Relaxed crystal structures

RbKSiS3 (C2/m), relaxed in r2SCAN+rVV10:
{"group": "C2/m", "cell": {"a": 13.027, "b": 6.724, "c": 9.417, "beta": 126.46}, "sites": [["Rb", "4i", 0.1968, 0, 0.8142], ["K", "4i", 0.4193, 0, 0.6378], ["Si", "4i", 0.1203, 0, 0.1844], ["S", "4g", 0, 0.2404, 0], ["S", "4i", 0.1176, 0, 0.4016], ["S", "4i", 0.298, 0, 0.2335]]}

RbN3 (I4/mcm), relaxed in r2SCAN+rVV10:
{"group": "I4/mcm", "cell": {"a": 6.257, "c": 7.349}, "sites": [["Rb", "4a", 0, 0, 0.25], ["N", "4d", 0, 0.5, 0], ["N", "8h", 0.133, 0.633, 0]]}

RbLa(CN2)2 (R-3m), relaxed in r2SCAN+rVV10:
{"group": "R-3m", "cell": {"a": 4.013, "c": 32.136}, "sites": [["Rb", "3a", 0, 0, 0], ["La", "3b", 0, 0, 0.5], ["N", "6c", 0, 0, 0.2004], ["C", "6c", 0, 0, 0.2404], ["N", "6c", 0, 0, 0.2774]]}

RbHI2 (I4/mcm), relaxed in r2SCAN+rVV10:
{"group": "I4/mcm", "cell": {"a": 8.129, "c": 8.824}, "sites": [["Rb", "4a", 0, 0, 0.25], ["H", "4d", 0, 0.5, 0], ["I", "8h", 0.1662, 0.6662, 0]]}

RbN3 (P4/mmm), relaxed in r2SCAN+rVV10:
{"group": "P4/mmm", "cell": {"a": 3.698, "c": 5.545}, "sites": [["Rb", "1a", 0, 0, 0], ["N", "1d", 0.5, 0.5, 0.5], ["N", "2h", 0.5, 0.5, 0.2879]]}

Rb2(N3)I (I4/mmm), relaxed in r2SCAN+rVV10:
{"group": "I4/mmm", "cell": {"a": 5.553, "c": 10.015}, "sites": [["Rb", "4d", 0, 0.5, 0.25], ["I", "2b", 0, 0, 0.5], ["N", "2a", 0, 0, 0], ["N", "4e", 0, 0, 0.1174]]}

Rb4(N3)3I (Im-3), relaxed in r2SCAN+rVV10:
{"group": "Im-3", "cell": {"a": 8.408}, "sites": [["Rb", "8c", 0.25, 0.25, 0.25], ["I", "2a", 0, 0, 0], ["N", "6b", 0, 0.5, 0.5], ["N", "12e", 0.14, 0, 0.5]]}

RbSCN (Pbcm), relaxed in r2SCAN+rVV10:
{"group": "Pbcm", "cell": {"a": 6.774, "b": 6.836, "c": 7.786}, "sites": [["Rb", "4c", 0.1968, 0.25, 0], ["S", "4d", 0.6015, 0.1152, 0.25], ["C", "4d", 0.7651, 0.2895, 0.25], ["N", "4d", 0.8846, 0.4153, 0.25]]}

Rb4(N3)3I (P4/mbm), relaxed in r2SCAN+rVV10:
{"group": "P4/mbm", "cell": {"a": 6.241, "c": 15.323}, "sites": [["Rb", "4e", 0, 0, 0.1366], ["Rb", "4e", 0, 0, 0.3798], ["I", "2d", 0, 0.5, 0], ["N", "2c", 0, 0.5, 0.5], ["N", "4h", 0.1333, 0.6333, 0.5], ["N", "4f", 0, 0.5, 0.2595], ["N", "8k", 0.3667, 0.8667, 0.2594]]}

Rb4(N3)3I (I4/mmm), relaxed in r2SCAN+rVV10:
{"group": "I4/mmm", "cell": {"a": 7.574, "c": 10.68}, "sites": [["Rb", "8f", 0.25, 0.25, 0.25], ["I", "2a", 0, 0, 0], ["N", "2b", 0, 0, 0.5], ["N", "4e", 0, 0, 0.3898], ["N", "4c", 0, 0.5, 0], ["N", "8g", 0, 0.5, 0.11]]}
